Relaxed structures: Zr2NiGeSi

In Zr2NiGeSi, a fraction x of the Ni atoms was replaced by Pt. Every composition used one cell of 10 atoms with 2 of these sites, and the atoms and the lattice relaxed.

Zr2NiGeSi (C2/m), relaxed in vdW-DF3-opt2 (Quantum ESPRESSO):
{"group": "C2/m", "cell": {"a": 9.839, "b": 3.9, "c": 9.599, "beta": 117.87}, "sites": [["Ge", "4i", 0.0248, 0.5, 0.8797], ["Ni", "4i", 0.2217, 0.5, 0.3554], ["Si", "4i", 0.1461, 0.5, 0.5635], ["Zr", "4i", 0.0007, 0, 0.6712], ["Zr", "4i", 0.1883, 0, 0.107]]}

Zr2NiGeSi (C2/m), relaxed in r2SCAN+rVV10 (our DFT code):
{"group": "C2/m", "cell": {"a": 9.86, "b": 3.897, "c": 9.591, "beta": 118.02}, "sites": [["Ge", "4i", 0.0219, 0.5, 0.8789], ["Ni", "4i", 0.2228, 0.5, 0.36], ["Si", "4i", 0.1451, 0.5, 0.5646], ["Zr", "4i", 0.0005, 0, 0.671], ["Zr", "4i", 0.1893, 0, 0.1066]]}

Zr4NiPtGe2Si2 (Cm), relaxed in PBEsol (our DFT code):
{"group": "Cm", "cell": {"a": 10.107, "b": 3.906, "c": 9.546, "beta": 118.08}, "sites": [["Ge", "2a", 0.0199, 0.5, 0.8784], ["Ge", "2a", 0.4665, 0, 0.1126], ["Ni", "2a", 0.2786, 0, 0.6317], ["Pt", "2a", 0.2221, 0.5, 0.365], ["Si", "2a", 0.1429, 0.5, 0.5725], ["Si", "2a", 0.373, 0, 0.4408], ["Zr", "2a", 0.0075, 0, 0.676], ["Zr", "2a", 0.188, 0, 0.1072], ["Zr", "2a", 0.3084, 0.5, 0.8932], ["Zr", "2a", 0.4931, 0.5, 0.3227]]}

Zr4NiPtGe2Si2 (Cm), relaxed in vdW-DF3-opt2 (Quantum ESPRESSO):
{"group": "Cm", "cell": {"a": 10.125, "b": 3.926, "c": 9.599, "beta": 117.94}, "sites": [["Ge", "2a", 0.0215, 0.5, 0.8792], ["Ge", "2a", 0.4644, 0, 0.1117], ["Ni", "2a", 0.2795, 0, 0.6355], ["Pt", "2a", 0.2214, 0.5, 0.3614], ["Si", "2a", 0.1438, 0.5, 0.5719], ["Si", "2a", 0.3729, 0, 0.4421], ["Zr", "2a", 0.007, 0, 0.6761], ["Zr", "2a", 0.1876, 0, 0.1068], ["Zr", "2a", 0.3084, 0.5, 0.8928], ["Zr", "2a", 0.4936, 0.5, 0.3224]]}

Zr4NiPtGe2Si2 (Cm), relaxed in r2SCAN+rVV10 (our DFT code):
{"group": "Cm", "cell": {"a": 10.169, "b": 3.916, "c": 9.592, "beta": 118.22}, "sites": [["Ge", "2a", 0.0314, 0.5, 0.8868], ["Ge", "2a", 0.4818, 0, 0.1221], ["Ni", "2a", 0.2224, 0.5, 0.3706], ["Pt", "2a", 0.2772, 0, 0.6328], ["Si", "2a", 0.1268, 0.5, 0.5595], ["Si", "2a", 0.3579, 0, 0.4278], ["Zr", "2a", 0.0071, 0, 0.6773], ["Zr", "2a", 0.1924, 0, 0.1062], ["Zr", "2a", 0.3108, 0.5, 0.8931], ["Zr", "2a", 0.4923, 0.5, 0.3237]]}

Zr4NiPtGe2Si2 (Cm), relaxed in HSE06 (our DFT code):
{"group": "Cm", "cell": {"a": 10.169, "b": 3.926, "c": 9.581, "beta": 118.33}, "sites": [["Ge", "2a", 0.0297, 0.5, 0.8859], ["Ge", "2a", 0.4831, 0, 0.1229], ["Ni", "2a", 0.2233, 0.5, 0.372], ["Pt", "2a", 0.2763, 0, 0.6315], ["Si", "2a", 0.1272, 0.5, 0.5612], ["Si", "2a", 0.3583, 0, 0.427], ["Zr", "2a", 0.0065, 0, 0.6776], ["Zr", "2a", 0.1923, 0, 0.1039], ["Zr", "2a", 0.3104, 0.5, 0.8942], ["Zr", "2a", 0.493, 0.5, 0.3237]]}

Zr2PtGeSi (C2/m), relaxed in PBEsol (our DFT code):
{"group": "C2/m", "cell": {"a": 10.249, "b": 3.951, "c": 9.569, "beta": 117.85}, "sites": [["Ge", "4i", 0.0341, 0.5, 0.8875], ["Pt", "4i", 0.2201, 0.5, 0.3615], ["Si", "4i", 0.1304, 0.5, 0.5647], ["Zr", "4i", 0.0092, 0, 0.679], ["Zr", "4i", 0.1889, 0, 0.1076]]}

Zr2PtGeSi (C2/m), relaxed in r2SCAN+rVV10 (our DFT code):
{"group": "C2/m", "cell": {"a": 10.305, "b": 3.957, "c": 9.624, "beta": 117.96}, "sites": [["Ge", "4i", 0.0326, 0.5, 0.8872], ["Pt", "4i", 0.2204, 0.5, 0.3621], ["Si", "4i", 0.13, 0.5, 0.5641], ["Zr", "4i", 0.0095, 0, 0.6792], ["Zr", "4i", 0.19, 0, 0.1073]]}
